Relaxed structures from a DFT study of these cases:
- Al (Fm-3m)
- pseudomorphic Al on Pd(100)

They can include metastable forms and reference structures, such as a clean host or a free molecule. Learned potentials proposed many of the starting structures, and made any amorphous part.

Whole layers (AlPd9, net moment 3 μB), relaxed in r2SCAN+rVV10 with the first 2 atoms held:
10
Lattice="2.7509 0 0 0 2.7509 0 0 0 37.6" pbc="T T F"
Pd 0 0 2
Pd 1.375 1.375 3.945
Pd 0 0 5.886
Pd 1.375 1.375 7.84
Pd 0 0 9.794
Pd 1.375 1.375 11.742
Pd 0 0 13.683
Pd 1.375 1.375 15.644
Pd 0 0 17.679
Al 1.375 1.375 19.316

Whole layers (AlPd9), relaxed in PBEsol with the first 2 atoms held:
10
Lattice="2.7403 0 0 0 2.7403 0 0 0 37.4549" pbc="T T F"
Pd 0 0 1.992
Pd 1.37 1.37 3.93
Pd 0 0 5.862
Pd 1.37 1.37 7.799
Pd 0 0 9.735
Pd 1.37 1.37 11.67
Pd 0 0 13.607
Pd 1.37 1.37 15.557
Pd 0 0 17.58
Al 1.37 1.37 19.229

Whole layers (AlPd9), relaxed in rev-vdW-DF2 with the first 2 atoms held:
10
Lattice="2.769 0 0 0 2.769 0 0 0 37.8474" pbc="T T F"
Pd 0 0 2.013
Pd 1.385 1.385 3.971
Pd 0 0 5.924
Pd 1.385 1.385 7.881
Pd 0 0 9.837
Pd 1.385 1.385 11.793
Pd 0 0 13.751
Pd 1.385 1.385 15.723
Pd 0 0 17.768
Al 1.385 1.385 19.417

Whole layers (AlPd9, net moment 2 μB), relaxed in RPBE with the first 2 atoms held:
10
Lattice="2.8144 0 0 0 2.8144 0 0 0 38.4671" pbc="T T F"
Pd 0 0 2.046
Pd 1.407 1.407 4.036
Pd 0 0 6.02
Pd 1.407 1.407 8.014
Pd 0 0 10.007
Pd 1.407 1.407 11.998
Pd 0 0 13.988
Pd 1.407 1.407 15.993
Pd 0 0 18.075
Al 1.407 1.407 19.711

Whole layers (Al2Pd9, net moment 3 μB), relaxed in r2SCAN+rVV10 with the first 2 atoms held:
11
Lattice="2.7509 0 0 0 2.7509 0 0 0 37.6" pbc="T T F"
Pd 0 0 2
Pd 1.375 1.375 3.945
Pd 0 0 5.886
Pd 1.376 1.376 7.84
Pd 0.001 0.001 9.794
Pd 1.376 1.376 11.742
Pd 0.001 0.001 13.685
Pd 1.376 1.376 15.648
Pd 0.001 0.001 17.684
Al 1.376 1.376 19.334
Al 0.001 0.001 21.422

Whole layers (Al2Pd9), relaxed in PBEsol with the first 2 atoms held:
11
Lattice="2.7403 0 0 0 2.7403 0 0 0 37.4549" pbc="T T F"
Pd 0 0 1.992
Pd 1.37 1.37 3.93
Pd 0 0 5.863
Pd 1.37 1.37 7.8
Pd 2.74 2.74 9.736
Pd 1.37 1.37 11.672
Pd 2.74 2.74 13.612
Pd 1.369 1.369 15.565
Pd 2.74 2.74 17.59
Al 1.369 1.369 19.243
Al 2.74 2.74 21.368

Whole layers (Al2Pd9), relaxed in rev-vdW-DF2 with the first 2 atoms held:
11
Lattice="2.769 0 0 0 2.769 0 0 0 37.8474" pbc="T T F"
Pd 0 0 2.013
Pd 1.385 1.385 3.971
Pd 0 0 5.924
Pd 1.385 1.385 7.881
Pd 0 0 9.837
Pd 1.385 1.385 11.794
Pd 0 0 13.754
Pd 1.385 1.385 15.728
Pd 0 0 17.776
Al 1.385 1.385 19.426
Al 0 0 21.566

Whole layers (Al2Pd9, net moment 2 μB), relaxed in RPBE with the first 2 atoms held:
11
Lattice="2.8144 0 0 0 2.8144 0 0 0 38.4671" pbc="T T F"
Pd 0 0 2.046
Pd 1.407 1.407 4.036
Pd 2.814 2.814 6.021
Pd 1.406 1.406 8.017
Pd 2.813 2.813 10.011
Pd 1.406 1.406 12.004
Pd 2.813 2.813 13.996
Pd 1.406 1.406 16.005
Pd 2.813 2.813 18.09
Al 1.406 1.406 19.741
Al 2.813 2.813 21.868

Whole layers (Al3Pd9, net moment 2.9 μB), relaxed in r2SCAN+rVV10 with the first 2 atoms held:
12
Lattice="2.7509 0 0 0 2.7509 0 0 0 37.6" pbc="T T F"
Pd 0 0 2
Pd 1.375 1.375 3.945
Pd 0.001 0.001 5.886
Pd 1.376 1.376 7.841
Pd 0.001 0.001 9.794
Pd 1.377 1.377 11.741
Pd 0.002 0.002 13.685
Pd 1.377 1.377 15.648
Pd 0.002 0.002 17.685
Al 1.378 1.378 19.328
Al 0.002 0.002 21.435
Al 1.378 1.378 23.545

Whole layers (Al3Pd9), relaxed in PBEsol with the first 2 atoms held:
12
Lattice="2.7403 0 0 0 2.7403 0 0 0 37.4549" pbc="T T F"
Pd 0 0 1.992
Pd 1.37 1.37 3.93
Pd 2.74 2.74 5.863
Pd 1.369 1.369 7.8
Pd 2.738 2.738 9.735
Pd 1.368 1.368 11.671
Pd 2.737 2.737 13.611
Pd 1.367 1.367 15.563
Pd 2.737 2.737 17.589
Al 1.367 1.367 19.236
Al 2.737 2.737 21.366
Al 1.367 1.367 23.501

Whole layers (Al3Pd9), relaxed in rev-vdW-DF2 with the first 2 atoms held:
12
Lattice="2.769 0 0 0 2.769 0 0 0 37.8474" pbc="T T F"
Pd 0 0 2.013
Pd 1.385 1.385 3.971
Pd 0 0 5.924
Pd 1.385 1.385 7.881
Pd 0 0 9.836
Pd 1.385 1.385 11.793
Pd 0 0 13.753
Pd 1.385 1.385 15.727
Pd 0 0 17.776
Al 1.385 1.385 19.422
Al 0 0 21.562
Al 1.385 1.385 23.726

Whole layers (Al3Pd9, net moment 1.9 μB), relaxed in RPBE with the first 2 atoms held:
12
Lattice="2.8144 0 0 0 2.8144 0 0 0 38.4671" pbc="T T F"
Pd 0 0 2.046
Pd 1.407 1.407 4.036
Pd 0 0 6.02
Pd 1.407 1.407 8.013
Pd 0 0 10.005
Pd 1.407 1.407 11.995
Pd 0 0 13.987
Pd 1.408 1.408 15.994
Pd 0.001 0.001 18.08
Al 1.408 1.408 19.729
Al 0.001 0.001 21.871
Al 1.408 1.408 24.028

Whole layers (AlPd9, net moment 2.5 μB), relaxed in r2SCAN+rVV10 with the first 2 atoms held:
10
Lattice="2.7509 0 0 0 2.7509 0 0 0 37.6" pbc="T T F"
Pd 0 0 2
Pd 1.375 1.375 3.945
Pd 0 0 5.888
Pd 1.375 1.375 7.842
Pd 0 0 9.792
Pd 1.375 1.375 11.738
Pd 0 0 13.701
Pd 1.375 1.375 15.733
Al 0 0 17.415
Pd 1.375 1.375 19.032

Whole layers (AlPd9), relaxed in PBEsol with the first 2 atoms held:
10
Lattice="2.7403 0 0 0 2.7403 0 0 0 37.4549" pbc="T T F"
Pd 0 0 1.992
Pd 1.37 1.37 3.93
Pd 0 0 5.862
Pd 1.37 1.37 7.795
Pd 0 0 9.73
Pd 1.37 1.37 11.669
Pd 0 0 13.622
Pd 1.37 1.37 15.641
Al 0 0 17.331
Pd 1.37 1.37 18.951

Whole layers (AlPd9), relaxed in rev-vdW-DF2 with the first 2 atoms held:
10
Lattice="2.769 0 0 0 2.769 0 0 0 37.8474" pbc="T T F"
Pd 0 0 2.013
Pd 1.385 1.385 3.971
Pd 0 0 5.924
Pd 1.385 1.385 7.878
Pd 0 0 9.833
Pd 1.385 1.385 11.793
Pd 0 0 13.769
Pd 1.385 1.385 15.812
Al 0 0 17.499
Pd 1.385 1.385 19.121

Whole layers (AlPd9, net moment 1.5 μB), relaxed in RPBE with the first 2 atoms held:
10
Lattice="2.8144 0 0 0 2.8144 0 0 0 38.4671" pbc="T T F"
Pd 0 0 2.046
Pd 1.407 1.407 4.036
Pd 0 0 6.02
Pd 1.407 1.407 8.01
Pd 0 0 10
Pd 1.407 1.407 11.993
Pd 0 0 14.001
Pd 1.407 1.407 16.081
Al 0 0 17.776
Pd 1.407 1.407 19.406
